Relaxed point defects in AgCd2GaSe2S2 (Cm)

Each is one defect in a periodic cell, named by the atoms that it adds and removes. Nearby atoms may have rearranged, and its site needn't be the most stable one. Unless it was free, the lattice is the bulk crystal's, which may come from another functional.

Ga in place of one Ag atom (Ag5Cd12Ga7S12Se12, charge +2), loosely relaxed in r2SCAN+rVV10:
48
Lattice="4.3397 -6.0694 6.5022 4.3397 6.0694 6.5022 -10.6486 -6.0694 6.4925" pbc="T T T"
Ga -1.715 -1.978 2.922
S -1.666 -0.001 4.272
Se 2.014 -2.01 5.259
Se 2.011 2.018 5.26
Se -5.435 -4.038 5.38
Cd 0.43 -3.942 5.749
Cd 0.474 0.003 5.698
Ag -3.052 -3.964 6.516
Ag -3.085 -0.005 6.488
S 4.349 -4.189 7.826
S 4.348 4.18 7.827
S -3.099 -6.075 7.961
S -3.155 -1.965 8.123
S 4.422 -0.003 8.052
Se -6.966 -6.071 8.366
Se 0.457 -4.04 8.405
Se 0.495 0.008 8.389
Cd -8.447 -8.053 9.221
Cd -8.444 -4.092 9.223
Cd -1.008 -6.059 9.336
Ga -4.794 -6.075 9.431
Ga 2.625 -4.098 9.424
Cd -0.958 -1.991 9.356
Ga 2.653 -0.005 9.429
Cd -0.958 2.011 9.354
Ga -4.893 -2.137 9.52
S 2.721 -2.083 10.74
S 2.718 2.08 10.739
S -4.825 -8.041 10.828
S -4.824 -4.103 10.827
S -5.003 -0.001 11.127
Se -1.114 -6.062 11.866
Se -1.093 -2.017 11.884
Se 6.326 0.005 11.881
Cd -2.643 -8.089 12.163
Cd -2.644 -4.034 12.162
Cd -2.638 0.007 12.179
Cd 4.77 -2.118 12.252
Ag -6.286 -8.03 12.956
Ag -6.288 -4.117 12.953
Ag 1.294 -2.118 13.015
Ga 8.427 -0.006 12.974
S 1.184 -4.111 14.626
Se -2.676 -8.095 14.907
Se -2.675 -4.046 14.906
Se 4.796 -2.011 14.908
Cd -4.054 -6.07 15.812
Ga -0.553 -3.939 16.023

Ga in place of one Cd atom (Ag6Cd11Ga7S12Se12, charge +1), loosely relaxed in r2SCAN+rVV10:
48
Lattice="4.3397 -6.0694 6.5022 4.3397 6.0694 6.5022 -10.6486 -6.0694 6.4925" pbc="T T T"
Ga -1.685 -1.988 2.963
S -1.663 -0.002 4.308
Se -5.428 -4.075 5.359
Se 2.006 -2.068 5.357
Se 2.003 2.079 5.356
Cd 0.407 -4.057 5.654
Cd 0.522 0.004 5.655
Ag -3.024 -4.095 6.483
S 4.363 -4.061 8.012
S -3.12 -2.028 7.976
S 4.388 -0.002 7.988
S 4.363 4.054 8.012
S -2.903 -6.075 8.123
Se -6.922 -6.067 8.422
Se 0.392 -4.154 8.443
Se 0.469 0 8.362
Cd -8.446 -8.088 9.299
Ga -0.89 -6.065 9.252
Cd -8.447 -4.048 9.299
Cd -0.99 -2.003 9.318
Cd -0.987 2.004 9.319
Ga -4.834 -2.023 9.424
Ga 2.648 -0.003 9.397
Ga -4.76 -6.075 9.512
Ga 2.654 -4.089 9.464
S 2.621 -2.033 10.74
S 2.624 2.03 10.74
S -4.787 -8.107 10.794
S -4.792 -4.041 10.792
S -4.82 -0.003 10.773
Se -1.108 -6.071 11.579
Se -1.096 -1.995 11.859
Se 6.325 0.007 11.873
Cd -2.637 -8.127 12.174
Cd -2.641 -4.017 12.169
Cd 4.745 -1.998 12.151
Cd -2.695 0.002 12.196
Ag 1.202 -6.07 12.945
Ag -6.229 -0.005 12.946
Ag -6.227 -8.103 12.959
Ag -6.232 -4.043 12.957
Ag 1.308 -1.982 12.979
S 1.223 -4.046 14.479
Se -2.665 -8.068 14.867
Se -2.663 -4.065 14.864
Se 4.731 -1.908 14.945
Cd -4.132 -6.064 15.829
Ga -0.493 -4.058 15.926

Ga in place of one Cd atom (Ag6Cd11Ga7S12Se12, charge -1), relaxed in r2SCAN+rVV10:
48
Lattice="4.3397 -6.0694 6.5022 4.3397 6.0694 6.5022 -10.6486 -6.0694 6.4925" pbc="T T T"
Ga -1.573 -2.026 3.108
S -1.66 -4.02 4.303
S -1.431 -0.002 4.453
Se -5.473 -4.066 5.245
Se 1.909 -1.913 5.322
Se 1.904 1.91 5.324
Ga 0.561 -0.003 5.735
Cd 0.428 -4.059 5.76
Ag -3.081 -4.035 6.429
Ag -3.066 0.015 6.42
S 4.367 0.008 7.947
S -3.114 -6.064 7.971
S 4.355 -4.043 7.977
S -3.155 -2.019 7.962
S 4.356 4.047 7.98
Se 0.502 0 8.195
Se -6.968 -6.068 8.377
Se 0.57 -4.069 8.442
Cd -8.471 -8.068 9.241
Cd -8.475 -4.071 9.242
Cd -0.958 -2.033 9.193
Cd -0.951 2.035 9.195
Cd -0.963 -6.07 9.277
Ga -4.784 -6.074 9.493
Ga -4.812 -2.029 9.488
Ga 2.709 -0.004 9.531
Ga 2.764 -4.049 9.606
S -4.832 -8.1 10.798
S -4.83 -4.039 10.793
S 2.677 -2.052 10.803
S -4.838 0.001 10.777
Se -1.135 -2.005 11.745
Se -1.149 -6.071 11.827
Se 6.339 -0.003 11.802
Cd -2.683 -8.117 12.193
Cd -2.682 -4.025 12.19
Cd -2.703 -0.001 12.171
Cd 4.763 -2.013 12.262
Ag -6.278 -8.087 12.942
Ag -6.275 -4.034 12.931
Ag 1.257 -2.013 12.929
Ag -6.243 0.003 12.942
S 1.19 -4.035 14.467
Se -2.662 -8.111 14.901
Se -2.658 -4.027 14.899
Se 4.916 -1.997 14.946
Cd -4.14 -6.067 15.744
Ga -0.469 -4.042 15.992
